Relaxed structures: Ba6SnO8

Biaxial strain was applied to Ba6SnO8 in the (001) plane. Positive strain is tensile. Indices refer to the conventional cell of the ordered crystal (Fm-3m). The atoms and the rest of the lattice relaxed, so that the only stress is the imposed one.

Ba6SnO8 (Fm-3m), relaxed in PBEsol (GPAW):
{"group": "Fm-3m", "cell": {"a": 10.743}, "sites": [["Ba", "24d", 0, 0.25, 0.25], ["O", "8c", 0.25, 0.25, 0.25], ["O", "24e", 0, 0, 0.2012], ["Sn", "4a", 0, 0, 0]]}

Ba6SnO8 (Fm-3m), -3% biaxial strain in the (001) plane, relaxed in HSE06 (VASP):
{"group": "I4/mmm", "cell": {"a": 7.371, "c": 11.02}, "sites": [["Ba", "4c", 0, 0.5, 0], ["Ba", "8f", 0.25, 0.25, 0.25], ["O", "4d", 0, 0.5, 0.25], ["O", "4e", 0, 0, 0.1956], ["O", "8h", 0.2043, 0.2043, 0], ["Sn", "2a", 0, 0, 0]]}

Ba6SnO8 (Fm-3m), -3% biaxial strain in the (001) plane, relaxed in PBEsol (GPAW):
{"group": "I4/mmm", "cell": {"a": 7.369, "c": 10.983}, "sites": [["Ba", "4c", 0, 0.5, 0], ["Ba", "8f", 0.25, 0.25, 0.25], ["O", "4d", 0, 0.5, 0.25], ["O", "4e", 0, 0, 0.1965], ["O", "8h", 0.2053, 0.2053, 0], ["Sn", "2a", 0, 0, 0]]}

Ba6SnO8 (Fm-3m), -3% biaxial strain in the (001) plane, relaxed in r2SCAN (VASP):
{"group": "I4/mmm", "cell": {"a": 7.392, "c": 11.039}, "sites": [["Ba", "4c", 0, 0.5, 0], ["Ba", "8f", 0.25, 0.25, 0.25], ["O", "4d", 0, 0.5, 0.25], ["O", "4e", 0, 0, 0.1955], ["O", "8h", 0.2045, 0.2045, 0], ["Sn", "2a", 0, 0, 0]]}

Ba6SnO8 (Fm-3m), -1.5% biaxial strain in the (001) plane, relaxed in HSE06 (VASP):
{"group": "I4/mmm", "cell": {"a": 7.485, "c": 10.878}, "sites": [["Ba", "4c", 0, 0.5, 0], ["Ba", "8f", 0.25, 0.25, 0.25], ["O", "4d", 0, 0.5, 0.25], ["O", "4e", 0, 0, 0.1982], ["O", "8h", 0.2023, 0.2023, 0], ["Sn", "2a", 0, 0, 0]]}

Ba6SnO8 (Fm-3m), -1.5% biaxial strain in the (001) plane, relaxed in PBEsol (GPAW):
{"group": "I4/mmm", "cell": {"a": 7.482, "c": 10.858}, "sites": [["Ba", "4c", 0, 0.5, 0], ["Ba", "8f", 0.25, 0.25, 0.25], ["O", "4d", 0, 0.5, 0.25], ["O", "4e", 0, 0, 0.1991], ["O", "8h", 0.2032, 0.2032, 0], ["Sn", "2a", 0, 0, 0]]}

Ba6SnO8 (Fm-3m), -1.5% biaxial strain in the (001) plane, relaxed in r2SCAN (VASP):
{"group": "I4/mmm", "cell": {"a": 7.507, "c": 10.903}, "sites": [["Ba", "4c", 0, 0.5, 0], ["Ba", "8f", 0.25, 0.25, 0.25], ["O", "4d", 0, 0.5, 0.25], ["O", "4e", 0, 0, 0.1981], ["O", "8h", 0.2024, 0.2024, 0], ["Sn", "2a", 0, 0, 0]]}

Ba6SnO8 (Fm-3m), +1.5% biaxial strain in the (001) plane, relaxed in HSE06 (VASP):
{"group": "I4/mmm", "cell": {"a": 7.713, "c": 10.634}, "sites": [["Ba", "4c", 0, 0.5, 0], ["Ba", "8f", 0.25, 0.25, 0.25], ["O", "4d", 0, 0.5, 0.25], ["O", "4e", 0, 0, 0.2021], ["O", "8h", 0.1985, 0.1985, 0], ["Sn", "2a", 0, 0, 0]]}

Ba6SnO8 (Fm-3m), +1.5% biaxial strain in the (001) plane, relaxed in PBEsol (GPAW):
{"group": "I4/mmm", "cell": {"a": 7.71, "c": 10.636}, "sites": [["Ba", "4c", 0, 0.5, 0], ["Ba", "8f", 0.25, 0.25, 0.25], ["O", "4d", 0, 0.5, 0.25], ["O", "4e", 0, 0, 0.2031], ["O", "8h", 0.1993, 0.1993, 0], ["Sn", "2a", 0, 0, 0]]}

Ba6SnO8 (Fm-3m), +1.5% biaxial strain in the (001) plane, relaxed in r2SCAN (VASP):
{"group": "I4/mmm", "cell": {"a": 7.735, "c": 10.66}, "sites": [["Ba", "4c", 0, 0.5, 0], ["Ba", "8f", 0.25, 0.25, 0.25], ["O", "4d", 0, 0.5, 0.25], ["O", "4e", 0, 0, 0.2024], ["O", "8h", 0.1985, 0.1985, 0], ["Sn", "2a", 0, 0, 0]]}

Ba6SnO8 (Fm-3m), +3% biaxial strain in the (001) plane, relaxed in HSE06 (VASP):
{"group": "I4/mmm", "cell": {"a": 7.827, "c": 10.514}, "sites": [["Ba", "4c", 0, 0.5, 0], ["Ba", "8f", 0.25, 0.25, 0.25], ["O", "4d", 0, 0.5, 0.25], ["O", "4e", 0, 0, 0.2037], ["O", "8h", 0.1968, 0.1968, 0], ["Sn", "2a", 0, 0, 0]]}

Ba6SnO8 (Fm-3m), +3% biaxial strain in the (001) plane, relaxed in PBEsol (GPAW):
{"group": "I4/mmm", "cell": {"a": 7.824, "c": 10.536}, "sites": [["Ba", "4c", 0, 0.5, 0], ["Ba", "8f", 0.25, 0.25, 0.25], ["O", "4d", 0, 0.5, 0.25], ["O", "4e", 0, 0, 0.2046], ["O", "8h", 0.1976, 0.1976, 0], ["Sn", "2a", 0, 0, 0]]}

Ba6SnO8 (Fm-3m), +3% biaxial strain in the (001) plane, relaxed in r2SCAN (VASP):
{"group": "I4/mmm", "cell": {"a": 7.849, "c": 10.55}, "sites": [["Ba", "4c", 0, 0.5, 0], ["Ba", "8f", 0.25, 0.25, 0.25], ["O", "4d", 0, 0.5, 0.25], ["O", "4e", 0, 0, 0.204], ["O", "8h", 0.1967, 0.1967, 0], ["Sn", "2a", 0, 0, 0]]}

Ba6SnO8 (Fm-3m), +3% biaxial strain in the (001) plane, other dimensions held, relaxed in HSE06 (VASP):
{"group": "I4/mmm", "cell": {"a": 7.827, "c": 10.746}, "sites": [["Ba", "4c", 0, 0.5, 0], ["Ba", "8f", 0.25, 0.25, 0.25], ["O", "4d", 0, 0.5, 0.25], ["O", "4e", 0, 0, 0.2007], ["O", "8h", 0.1972, 0.1972, 0], ["Sn", "2a", 0, 0, 0]]}

Ba6SnO8 (Fm-3m), +3% biaxial strain in the (001) plane, other dimensions held, relaxed in PBEsol (GPAW):
{"group": "I4/mmm", "cell": {"a": 7.824, "c": 10.743}, "sites": [["Ba", "4c", 0, 0.5, 0], ["Ba", "8f", 0.25, 0.25, 0.25], ["O", "4d", 0, 0.5, 0.25], ["O", "4e", 0, 0, 0.2018], ["O", "8h", 0.1981, 0.1981, 0], ["Sn", "2a", 0, 0, 0]]}

Ba6SnO8 (Fm-3m), +3% biaxial strain in the (001) plane, other dimensions held, relaxed in r2SCAN (VASP):
{"group": "I4/mmm", "cell": {"a": 7.849, "c": 10.777}, "sites": [["Ba", "4c", 0, 0.5, 0], ["Ba", "8f", 0.25, 0.25, 0.25], ["O", "4d", 0, 0.5, 0.25], ["O", "4e", 0, 0, 0.201], ["O", "8h", 0.1972, 0.1972, 0], ["Sn", "2a", 0, 0, 0]]}
